Relaxed structures: Tl(0001) on Ta2C(0001) (anti-CdI2 structure)

The metal film is strained to fit the substrate, and the learned potential PET-MAD placed it. DFT then relaxed the substrate's upper half and the film's two nearest planes, with the rest of the film rigid.

The strained film alone (28 Tl atoms), relaxed in r2SCAN+rVV10:
28
Lattice="-4.6542 8.0614 0 -9.3085 0 0 0 0 29.3986" pbc="T T F"
Tl -8.974 0.535 15.722
Tl -5.73 1.706 15.711
Tl -2.412 2.847 15.679
Tl -8.427 4.02 15.719
Tl -5.05 5.149 15.683
Tl -10.944 6.304 15.696
Tl -7.583 7.518 15.678
Tl -9.693 2.43 18.335
Tl -6.349 3.591 18.334
Tl -8.976 5.921 18.347
Tl -7.003 0.121 18.369
Tl -3.696 1.304 18.357
Tl -3.014 4.76 18.356
Tl -5.672 7.048 18.354
Tl -8.999 0.496 20.882
Tl -5.675 1.648 20.882
Tl -2.351 2.8 20.882
Tl -8.334 3.951 20.882
Tl -5.01 5.103 20.882
Tl -10.994 6.254 20.882
Tl -7.67 7.406 20.882
Tl -7.005 0.112 23.64
Tl -3.68 1.264 23.64
Tl -9.664 2.416 23.64
Tl -6.34 3.567 23.64
Tl -3.015 4.719 23.64
Tl -8.999 5.87 23.64
Tl -5.675 7.022 23.64

The substrate's slab alone (18 C and 36 Ta atoms), relaxed in r2SCAN+rVV10:
54
Lattice="-4.6542 8.0614 0 -9.3085 0 0 0 0 29.3986" pbc="T T F"
Ta -7.756 0.895 5.5
Ta -4.653 0.895 5.5
Ta -1.55 0.895 5.5
Ta -9.307 3.582 5.5
Ta -6.204 3.582 5.5
Ta -3.101 3.582 5.5
Ta -10.859 6.269 5.5
Ta -7.756 6.269 5.5
Ta -4.653 6.269 5.5
C -6.205 0 6.71
C -3.102 0 6.71
C 0.001 0 6.71
C -7.756 2.687 6.71
C -4.654 2.687 6.71
C -1.551 2.687 6.71
C -9.308 5.374 6.71
C -6.205 5.374 6.71
C -3.102 5.374 6.71
Ta -9.308 1.791 7.956
Ta -6.206 1.791 7.956
Ta -3.103 1.791 7.956
Ta -10.86 4.479 7.956
Ta -7.757 4.479 7.956
Ta -4.654 4.479 7.956
Ta -12.411 7.166 7.956
Ta -9.308 7.166 7.956
Ta -6.206 7.166 7.956
Ta -7.756 0.896 10.434
Ta -4.653 0.896 10.434
Ta -1.55 0.896 10.434
Ta -9.307 3.583 10.434
Ta -6.204 3.583 10.434
Ta -3.101 3.583 10.434
Ta -10.858 6.271 10.434
Ta -7.755 6.271 10.434
Ta -4.653 6.271 10.434
C -9.307 0.001 11.676
C -6.204 0.001 11.676
C -3.101 0.001 11.676
C -10.858 2.688 11.676
C -7.756 2.688 11.676
C -4.653 2.688 11.676
C -12.41 5.375 11.676
C -9.307 5.375 11.676
C -6.204 5.375 11.676
Ta -9.307 1.792 12.89
Ta -6.204 1.792 12.89
Ta -3.102 1.792 12.89
Ta -10.859 4.479 12.89
Ta -7.756 4.479 12.89
Ta -4.653 4.479 12.89
Ta -12.41 7.166 12.89
Ta -9.307 7.166 12.89
Ta -6.204 7.166 12.89

The strained film alone (28 Tl atoms), relaxed in r2SCAN+rVV10:
28
Lattice="-4.6542 8.0614 0 -9.3085 0 0 0 0 29.3986" pbc="T T F"
Tl -5.112 1.115 15.413
Tl -1.787 2.267 15.413
Tl -7.771 3.418 15.412
Tl -4.447 4.57 15.412
Tl -10.431 5.721 15.413
Tl -7.106 6.873 15.412
Tl -13.091 8.025 15.413
Tl -3.115 0.734 18.083
Tl -9.099 1.886 18.083
Tl -5.775 3.038 18.083
Tl -2.45 4.189 18.083
Tl -8.434 5.341 18.083
Tl -5.11 6.492 18.083
Tl -11.094 7.644 18.083
Tl -5.106 1.122 20.642
Tl -1.781 2.274 20.642
Tl -7.765 3.425 20.642
Tl -4.441 4.577 20.642
Tl -10.425 5.729 20.642
Tl -7.1 6.88 20.642
Tl -13.085 8.032 20.642
Tl -3.111 0.738 23.4
Tl -9.095 1.89 23.4
Tl -5.771 3.041 23.4
Tl -2.446 4.193 23.4
Tl -8.43 5.345 23.4
Tl -5.106 6.496 23.4
Tl -11.09 7.648 23.4
